Relaxed surfaces of MnNi4SiAl2 (R-3m)

Miller indices refer to the conventional cell with roughly a = 4.0 Å, c = 19.7 Å. A slab's termination, or an adsorbate's site, needn't be the most stable one. Unless it was free, the lattice is the bulk crystal's, which may come from another functional.

A (01-18) slab (24 Al, 12 Mn, 48 Ni and 12 Si atoms), relaxed in r2SCAN:
96
Lattice="4.0195 0 0 0 22.8098 0 0 0 24.6154" pbc="T T F"
Mn 0 0.058 7.09
Al 0 2.924 7.082
Mn 0 11.463 7.09
Al 0 14.329 7.082
Al 0 8.556 7.192
Al 0 19.96 7.192
Si 0 5.692 7.312
Ni 2.01 6.973 7.341
Ni 2.01 9.904 7.311
Si 0 17.097 7.312
Ni 2.01 18.377 7.341
Ni 2.01 21.309 7.311
Ni 2.01 1.681 7.444
Ni 2.01 13.086 7.444
Ni 2.01 4.358 7.45
Ni 2.01 15.763 7.45
Al 2.01 0.021 9.157
Ni 0 7.109 9.211
Al 2.01 11.426 9.157
Ni 0 18.514 9.211
Ni 0 1.507 9.332
Si 2.01 2.896 9.327
Ni 0 4.226 9.263
Mn 2.01 8.573 9.255
Ni 0 10.096 9.298
Ni 0 12.912 9.332
Si 2.01 14.301 9.327
Ni 0 15.631 9.263
Mn 2.01 19.978 9.255
Ni 0 21.501 9.298
Al 2.01 5.771 9.404
Al 2.01 17.176 9.404
Ni 2.01 1.368 11.216
Ni 2.01 4.229 11.229
Al 0 8.601 11.23
Ni 2.01 12.773 11.216
Ni 2.01 15.634 11.229
Al 0 20.006 11.23
Si 0 0.019 11.258
Mn 0 5.768 11.304
Ni 2.01 10.079 11.329
Si 0 11.424 11.258
Mn 0 17.173 11.304
Ni 2.01 21.484 11.329
Al 0 2.901 11.367
Ni 2.01 7.304 11.419
Al 0 14.305 11.367
Ni 2.01 18.709 11.419
Ni 0 1.34 13.196
Al 2.01 5.743 13.248
Ni 0 12.745 13.196
Al 2.01 17.148 13.248
Mn 2.01 2.875 13.311
Ni 0 9.97 13.287
Mn 2.01 14.28 13.311
Ni 0 21.375 13.287
Al 2.01 0.043 13.385
Ni 0 4.415 13.387
Ni 0 7.276 13.4
Si 2.01 8.625 13.358
Al 2.01 11.448 13.385
Ni 0 15.82 13.387
Ni 0 18.681 13.4
Si 2.01 20.03 13.358
Al 0 2.873 15.211
Al 0 14.278 15.211
Si 0 5.748 15.289
Ni 2.01 7.137 15.283
Ni 2.01 9.953 15.318
Si 0 17.153 15.289
Ni 2.01 18.542 15.283
Ni 2.01 21.358 15.318
Mn 0 0.071 15.36
Ni 2.01 1.534 15.405
Ni 2.01 4.418 15.353
Mn 0 11.476 15.36
Ni 2.01 12.939 15.405
Ni 2.01 15.823 15.353
Al 0 8.623 15.458
Al 0 20.028 15.458
Ni 0 4.286 17.165
Ni 0 6.963 17.171
Ni 0 15.691 17.165
Ni 0 18.368 17.171
Ni 0 1.671 17.274
Si 2.01 2.952 17.304
Ni 0 10.145 17.304
Ni 0 13.076 17.274
Si 2.01 14.357 17.304
Ni 0 21.55 17.304
Al 2.01 0.088 17.424
Al 2.01 11.493 17.424
Al 2.01 5.72 17.533
Mn 2.01 8.586 17.525
Al 2.01 17.125 17.533
Mn 2.01 19.991 17.525

A (11-20) slab (24 Al, 12 Mn, 48 Ni and 12 Si atoms), relaxed in r2SCAN:
96
Lattice="6.9619 0 0 -2.3206 13.2523 0 0 0 24.3287" pbc="T T F"
Mn 3.481 0 6.959
Al 5.764 1.63 7.046
Al 3.519 4.997 7.046
Mn -1.16 6.626 6.959
Al 1.122 8.256 7.046
Al -1.122 11.623 7.046
Ni 1.125 0.936 7.173
Si 1.16 3.313 7.206
Ni 1.195 5.69 7.173
Ni 3.446 7.562 7.173
Si 3.481 9.939 7.206
Ni 3.516 12.316 7.173
Ni 3.456 2.577 7.319
Ni 5.827 4.049 7.319
Ni -1.185 9.204 7.319
Ni 1.185 10.675 7.319
Mn 0 0 9.108
Ni 4.61 0.897 9.106
Al 2.288 1.607 9.143
Al 0.032 5.019 9.143
Ni 4.672 5.729 9.106
Mn 2.321 6.626 9.108
Ni -0.031 7.524 9.106
Al 4.609 8.233 9.143
Al 2.353 11.645 9.143
Ni 0.031 12.355 9.106
Ni -0.039 2.547 9.226
Si 4.641 3.313 9.168
Ni 2.359 4.079 9.226
Ni 2.282 9.173 9.226
Si 0 9.939 9.168
Ni 4.68 10.705 9.226
Ni 1.149 0.963 11.144
Ni 1.172 5.663 11.144
Ni 3.469 7.589 11.144
Ni 3.493 12.29 11.144
Mn 3.481 0 11.156
Al 5.778 1.57 11.157
Ni 3.487 2.569 11.159
Si 1.16 3.313 11.173
Ni 5.796 4.057 11.159
Al 3.505 5.056 11.157
Mn -1.16 6.626 11.156
Al 1.137 8.196 11.157
Ni -1.154 9.196 11.159
Si 3.481 9.939 11.173
Ni 1.154 10.683 11.159
Al -1.137 11.683 11.157
Mn 0 0 13.173
Ni 4.63 0.963 13.185
Al 2.297 1.57 13.172
Ni 0.006 2.569 13.169
Si 4.641 3.313 13.156
Ni 2.315 4.057 13.169
Al 0.024 5.056 13.172
Ni 4.653 5.663 13.185
Mn 2.321 6.626 13.173
Ni -0.012 7.589 13.185
Al 4.618 8.196 13.172
Ni 2.327 9.196 13.169
Si 0 9.939 13.156
Ni 4.635 10.683 13.169
Al 2.344 11.683 13.172
Ni 0.012 12.29 13.185
Ni 3.442 2.547 15.102
Ni 5.84 4.079 15.102
Ni -1.199 9.173 15.102
Ni 1.199 10.705 15.102
Mn 3.481 0 15.22
Ni 1.13 0.897 15.223
Al 5.769 1.607 15.186
Si 1.16 3.313 15.16
Al 3.513 5.019 15.186
Ni 1.191 5.729 15.223
Mn -1.16 6.626 15.22
Ni 3.45 7.524 15.223
Al 1.128 8.233 15.186
Si 3.481 9.939 15.16
Al -1.128 11.645 15.186
Ni 3.512 12.355 15.223
Ni -0.025 2.577 17.01
Ni 2.346 4.049 17.01
Ni 2.296 9.204 17.01
Ni 4.666 10.675 17.01
Si 4.641 3.313 17.123
Si 0 9.939 17.123
Ni 4.606 0.936 17.156
Ni 4.676 5.69 17.156
Ni -0.035 7.562 17.156
Ni 0.035 12.316 17.156
Al 2.283 1.63 17.282
Al 0.038 4.997 17.282
Al 4.603 8.256 17.282
Al 2.359 11.623 17.282
Mn 0 0 17.37
Mn 2.321 6.626 17.37

A (0001) slab (4 Al, 2 Mn, 8 Ni and 2 Si atoms, net moment 0.5 μB), relaxed in r2SCAN with the first 6 atoms held:
16
Lattice="4.0195 0 0 -2.0097 3.481 0 0 0 26.5516" pbc="T T F"
Mn 2.01 1.16 11.195
Ni 0 2.321 12.161
Al 0 0 12.785
Ni 2.01 1.16 13.766
Si 0 2.321 14.508
Ni 0 0 15.251
Ni 0 2.321 7.404
Si 0 0 7.876
Ni 2.01 1.16 8.567
Al 0 2.321 9.675
Ni 0 0 10.249
Al 2.01 1.16 16.184
Ni 0 2.321 16.868
Mn 0 0 17.933
Ni 2.01 1.16 18.556
Al 0 2.321 19.309

A (01-15) slab (16 Al, 8 Mn, 32 Ni and 8 Si atoms), relaxed in r2SCAN:
64
Lattice="4.0195 0 0 0 17.6142 0 0 0 24.7559" pbc="T T F"
Mn 0 17.531 7.038
Ni 0 7.264 7.623
Ni 2.01 16.127 7.576
Al 0 14.792 7.742
Al 2.01 5.98 7.818
Ni 0 4.49 8.251
Ni 2.01 13.35 8.263
Si 2.01 3.258 8.51
Si 0 12.087 8.535
Al 2.01 0.549 8.893
Ni 0 1.979 8.889
Al 0 9.355 8.889
Ni 2.01 10.842 8.942
Ni 2.01 8.101 9.299
Ni 0 16.877 9.436
Mn 0 6.531 9.739
Mn 2.01 15.341 9.763
Ni 2.01 5.042 10.082
Ni 0 13.893 10.052
Al 0 3.804 10.54
Al 2.01 12.618 10.549
Ni 2.01 2.253 10.737
Ni 0 11.044 10.761
Si 0 0.953 11.049
Si 2.01 9.735 11.021
Ni 0 8.477 11.429
Ni 2.01 17.286 11.392
Al 2.01 7.024 11.574
Al 0 15.814 11.64
Ni 0 5.808 12.121
Ni 2.01 14.593 12.124
Mn 2.01 4.227 12.392
Mn 0 13.021 12.364
Ni 0 2.656 12.631
Ni 2.01 11.441 12.635
Al 2.01 1.434 13.115
Al 0 10.226 13.182
Ni 2.01 8.771 13.329
Ni 0 17.577 13.363
Si 0 7.514 13.734
Si 2.01 16.296 13.706
Ni 2.01 6.205 13.994
Ni 0 14.996 14.018
Al 0 4.632 14.206
Al 2.01 13.444 14.215
Ni 2.01 3.355 14.703
Ni 0 12.207 14.675
Mn 0 1.908 14.993
Mn 2.01 10.717 15.016
Ni 2.01 0.371 15.32
Ni 0 9.147 15.456
Ni 0 6.407 15.814
Al 2.01 7.893 15.869
Ni 2.01 15.271 15.865
Al 0 16.7 15.864
Si 2.01 5.162 16.22
Si 0 13.992 16.247
Ni 0 3.898 16.492
Ni 2.01 12.76 16.504
Al 0 11.268 16.938
Al 2.01 2.458 17.013
Ni 2.01 9.985 17.133
Ni 0 1.122 17.18
Mn 2.01 17.333 17.718
